Relaxed surfaces of CdZnSe2 (I-42d)

Miller indices refer to the conventional cell with roughly a = 5.9 Å, c = 11.6 Å. A slab's termination, or an adsorbate's site, needn't be the most stable one. Unless it was free, the lattice is the bulk crystal's, which may come from another functional.

A (102) slab (10 Cd, 20 Se and 10 Zn atoms), relaxed in r2SCAN+rVV10:
40
Lattice="5.8953 0 0 0 16.5429 0 0 0 22.8823" pbc="T T F"
Se 4.451 2.24 7.025
Se 4.562 6.198 7.126
Se 4.234 14.462 7.119
Se 4.341 10.151 7.243
Cd 5.571 0.033 7.742
Zn 5.584 4.17 7.818
Zn 5.584 8.219 7.845
Cd 5.571 12.356 7.769
Cd 3.1 2.058 9.276
Cd 3.092 6.181 9.302
Se 1.564 8.34 9.315
Zn 3.065 10.294 9.298
Se 1.746 12.371 9.334
Zn 3.09 14.441 9.256
Se 1.438 4.117 9.44
Se 1.614 16.41 9.455
Se 4.493 14.534 11.3
Se 4.669 2.002 11.441
Se 4.32 10.273 11.441
Cd 0.091 12.344 11.393
Zn 0.112 16.479 11.391
Zn 0.112 4.068 11.492
Cd 0.091 8.203 11.49
Se 4.493 6.012 11.583
Se 1.614 4.136 13.428
Se 1.438 16.429 13.443
Se 1.746 8.176 13.548
Cd 3.1 1.945 13.606
Zn 3.09 6.106 13.626
Zn 3.065 10.253 13.584
Se 1.564 12.206 13.567
Cd 3.092 14.365 13.58
Zn 5.584 12.327 15.038
Cd 5.571 3.97 15.141
Cd 5.571 8.19 15.113
Zn 5.584 16.377 15.064
Se 4.341 10.396 15.64
Se 4.234 6.085 15.763
Se 4.562 14.348 15.756
Se 4.451 1.763 15.857

A (110) slab (6 Cd, 12 Se and 6 Zn atoms), relaxed in r2SCAN+rVV10:
24
Lattice="7.1442 0 0 -2.2794 6.7708 0 0 0 25.0354" pbc="T T F"
Se -1.155 5.825 7.002
Se 3.637 2.683 7.225
Cd 3.3 0.186 7.807
Zn 5.753 3.61 7.822
Cd -2.21 6.698 9.239
Se 0.169 2.574 9.309
Zn 2.52 3.332 9.273
Se 2.491 5.767 9.586
Se 3.604 2.392 11.308
Cd -1.073 3.331 11.541
Se -0.983 5.978 11.514
Zn 1.358 6.718 11.557
Cd 2.499 3.331 13.494
Se 2.589 5.978 13.521
Zn -2.214 6.718 13.479
Se 0.032 2.392 13.728
Se -1.081 5.767 15.449
Se 3.741 2.574 15.726
Zn -1.052 3.332 15.762
Cd 1.363 6.698 15.796
Cd 6.872 0.186 17.229
Zn 2.181 3.61 17.213
Se 0.065 2.683 17.81
Se 2.417 5.825 18.034

A (100) slab (8 Cd, 16 Se and 8 Zn atoms), relaxed in r2SCAN+rVV10:
32
Lattice="5.8953 0 0 0 11.6038 0 0 0 26.1707" pbc="T T F"
Cd 5.831 0.09 8.437
Zn 0.058 5.714 8.445
Se 1.584 7.366 8.425
Se 4.404 4.087 8.594
Se 4.058 10.014 8.581
Se 1.737 1.712 8.77
Zn 2.949 0.013 10.118
Zn 0.043 2.9 10.15
Cd 2.954 5.774 10.094
Cd 5.849 8.698 10.093
Se 4.484 1.407 11.467
Se 1.289 4.395 11.634
Se 1.602 10.165 11.585
Se 4.417 7.221 11.76
Cd 2.979 2.919 13.015
Zn 2.925 8.69 13.025
Zn 5.873 5.815 13.145
Cd 0.031 11.585 13.156
Se 1.469 7.284 14.41
Se 4.236 10.11 14.537
Se 4.55 4.339 14.585
Se 1.536 1.493 14.704
Zn 2.991 0.001 16.021
Zn 0.001 2.888 16.052
Cd 2.901 5.807 16.077
Cd 0.006 8.731 16.077
Se 4.685 1.189 17.4
Se 1.11 4.491 17.59
Se 1.457 10.418 17.577
Cd 2.884 2.811 17.733
Se 4.532 7.138 17.745
Zn 3.005 8.791 17.725
